Relaxed structures: P42/mnm MgF2(100) on P63mc BeO(11-20)

3 cells of MgF2(100) on 2 of BeO(11-20), with [010] along [1-100]; the film is strained by +1.5% and −3.8% in the plane and +0.9% along its normal. The learned potential PET-MAD placed the film on the substrate, for up to three pairs of terminations. DFT then relaxed up to 6 Å on each side of the interface, with the rest of the substrate held and the rest of the film rigid, and the same atoms of each slab alone.

The interface (48 Be, 48 F, 24 Mg and 48 O atoms), relaxed in r2SCAN+rVV10:
168
Lattice="0 4.657 0 -8.7324 0 0 0 0 48" pbc="T T F"
O -5.976 0.756 6.925
O -1.61 0.756 6.925
O -8.159 3.904 6.926
O -3.793 3.904 6.926
Be -4.474 0.61 7.106
Be -0.107 0.61 7.106
Be -6.658 4.052 7.106
Be -2.291 4.052 7.106
O -8.194 1.551 8.221
Be -6.546 1.57 8.19
O -3.828 1.551 8.221
Be -2.18 1.57 8.19
Be -8.73 3.09 8.189
O -6.012 3.108 8.221
Be -4.364 3.09 8.189
O -1.646 3.108 8.221
O -6.017 0.781 9.579
Be -4.371 0.772 9.595
O -1.651 0.781 9.579
Be -0.004 0.772 9.595
O -8.2 3.877 9.579
Be -6.554 3.886 9.595
O -3.833 3.877 9.579
Be -2.188 3.886 9.595
O -8.2 1.552 10.916
Be -6.55 1.552 10.916
O -3.833 1.552 10.916
Be -2.183 1.552 10.916
O -6.017 3.105 10.916
Be -4.366 3.105 10.916
O -1.65 3.105 10.916
Be 0 3.105 10.916
O -6.017 0.776 12.261
Be -4.366 0.776 12.261
O -1.65 0.776 12.261
Be 0 0.776 12.261
O -8.2 3.881 12.261
Be -6.55 3.881 12.261
O -3.833 3.881 12.261
Be -2.183 3.881 12.261
O -8.2 1.552 13.605
Be -6.55 1.552 13.605
O -3.833 1.552 13.605
Be -2.183 1.552 13.605
O -6.017 3.105 13.605
Be -4.366 3.105 13.605
O -1.65 3.105 13.605
Be 0 3.105 13.605
O -6.017 0.776 14.95
Be -4.366 0.776 14.95
O -1.65 0.776 14.95
Be 0 0.776 14.95
O -8.2 3.881 14.95
Be -6.55 3.881 14.95
O -3.833 3.881 14.95
Be -2.183 3.881 14.95
O -8.2 1.552 16.294
Be -6.55 1.552 16.294
O -3.833 1.552 16.294
Be -2.183 1.552 16.294
O -6.017 3.105 16.294
Be -4.366 3.105 16.294
O -1.65 3.105 16.294
Be 0 3.105 16.294
Be -8.725 0.779 17.647
O -6.017 0.773 17.623
Be -4.372 0.774 17.64
O -1.647 0.769 17.628
O -8.202 3.885 17.641
Be -6.551 3.878 17.636
O -3.831 3.881 17.636
Be -2.187 3.876 17.629
Be -2.182 1.546 18.928
Be -6.551 1.547 18.962
O -8.206 1.56 18.998
O -3.825 1.551 18.995
Be -8.723 3.117 18.991
O -6.021 3.095 18.954
Be -4.383 3.105 18.978
O -1.651 3.095 18.969
O -6.019 0.747 20.274
O -1.648 0.738 20.316
O -8.202 3.907 20.349
O -3.826 3.886 20.32
Be -2.201 3.87 20.311
Be -8.704 0.802 20.399
Be -4.402 0.763 20.355
Be -6.533 3.851 20.362
Be -2.355 1.663 21.318
Be -6.572 1.602 21.538
O -5.958 3.019 21.578
O -1.661 2.987 21.592
Be -4.421 3.096 21.637
Be -0.033 3.102 21.624
O -8.176 1.634 21.713
O -3.823 1.565 21.717
F -6.196 0.607 22.775
F -3.745 3.912 22.947
F -0.042 4.019 22.993
Mg -1.916 3.207 23.539
Mg -4.584 0.934 23.725
Mg -7.841 0.965 23.753
F -0.528 2.058 24.533
F -3.228 2.037 24.573
F -6.245 2.022 24.669
F -1.892 4.198 25.187
F -4.762 4.345 25.276
F -7.711 4.356 25.29
Mg -6.242 3.337 26.095
Mg -3.352 3.302 26.175
Mg -0.405 3.309 26.153
F -7.697 2.353 27.025
F -4.796 2.355 27.034
F -1.873 2.363 27.051
F -6.242 0.023 27.569
F -3.325 0.039 27.558
F -0.432 0.037 27.555
Mg -7.699 0.979 28.468
Mg -4.788 0.979 28.468
Mg -1.877 0.979 28.468
F -6.244 1.906 29.39
F -3.333 1.906 29.39
F -0.422 1.906 29.39
F -7.699 4.234 29.86
F -4.788 4.234 29.86
F -1.877 4.234 29.86
Mg -6.244 3.308 30.782
Mg -3.333 3.308 30.782
Mg -0.422 3.308 30.782
F -7.699 2.382 31.706
F -4.788 2.382 31.706
F -1.878 2.382 31.706
F -6.244 0.053 32.174
F -3.333 0.053 32.174
F -0.422 0.053 32.174
Mg -7.699 0.979 33.097
Mg -4.788 0.979 33.097
Mg -1.877 0.979 33.097
F -6.244 1.906 34.02
F -3.333 1.906 34.02
F -0.422 1.906 34.02
F -7.699 4.234 34.489
F -4.788 4.234 34.489
F -1.877 4.234 34.489
Mg -6.244 3.308 35.412
Mg -3.333 3.308 35.412
Mg -0.422 3.308 35.412
F -7.699 2.37 36.331
F -4.788 2.37 36.331
F -1.877 2.37 36.331
F -6.244 0.032 36.836
F -3.333 0.032 36.836
F -0.422 0.032 36.836
Mg -7.7 0.984 37.739
Mg -4.789 0.984 37.739
Mg -1.878 0.984 37.739
F -6.245 1.953 38.633
F -3.334 1.953 38.633
F -0.423 1.953 38.633
F -7.699 4.346 39.232
F -4.789 4.346 39.232
F -1.878 4.346 39.232
Mg -6.244 3.259 40.081
Mg -3.333 3.259 40.081
Mg -0.422 3.259 40.081
F -7.7 2.659 41.102
F -4.789 2.659 41.102
F -1.878 2.659 41.102

The strained slab of P42/mnm MgF2(100) alone (48 F and 24 Mg atoms), relaxed in r2SCAN+rVV10:
72
Lattice="0 4.657 0 -8.7324 0 0 0 0 32" pbc="T T F"
F -6.243 0.306 6.861
F -3.332 0.306 6.86
F -0.421 0.305 6.861
Mg -7.698 0.931 7.856
Mg -4.787 0.931 7.856
Mg -1.876 0.931 7.856
F -6.243 2.02 8.702
F -3.332 2.02 8.702
F -0.421 2.02 8.702
F -7.698 4.288 9.312
F -4.787 4.288 9.312
F -1.877 4.288 9.312
Mg -6.243 3.313 10.191
Mg -3.332 3.313 10.191
Mg -0.421 3.313 10.191
F -7.698 2.359 11.1
F -4.787 2.359 11.1
F -1.876 2.359 11.1
F -6.242 0.035 11.615
F -3.332 0.035 11.614
F -0.421 0.035 11.614
Mg -7.698 0.977 12.527
Mg -4.787 0.977 12.527
Mg -1.876 0.977 12.527
F -6.242 1.904 13.45
F -3.331 1.904 13.45
F -0.421 1.904 13.45
F -7.698 4.232 13.919
F -4.787 4.232 13.919
F -1.876 4.232 13.919
Mg -6.242 3.306 14.842
Mg -3.332 3.306 14.842
Mg -0.421 3.306 14.842
F -7.698 2.38 15.765
F -4.787 2.38 15.765
F -1.876 2.38 15.765
F -6.242 0.051 16.234
F -3.332 0.051 16.234
F -0.421 0.051 16.234
Mg -7.698 0.977 17.157
Mg -4.787 0.977 17.157
Mg -1.876 0.977 17.157
F -6.242 1.904 18.079
F -3.331 1.904 18.079
F -0.421 1.904 18.079
F -7.698 4.232 18.549
F -4.787 4.232 18.549
F -1.876 4.232 18.549
Mg -6.242 3.306 19.472
Mg -3.332 3.306 19.472
Mg -0.421 3.306 19.472
F -7.698 2.368 20.39
F -4.787 2.368 20.39
F -1.876 2.368 20.39
F -6.243 0.03 20.895
F -3.332 0.03 20.895
F -0.421 0.03 20.895
Mg -7.699 0.982 21.799
Mg -4.788 0.982 21.799
Mg -1.877 0.982 21.799
F -6.243 1.951 22.693
F -3.332 1.951 22.693
F -0.422 1.951 22.693
F -7.698 4.344 23.291
F -4.787 4.344 23.291
F -1.876 4.344 23.291
Mg -6.243 3.258 24.14
Mg -3.332 3.258 24.14
Mg -0.421 3.258 24.14
F -7.699 2.657 25.162
F -4.788 2.657 25.162
F -1.877 2.657 25.162
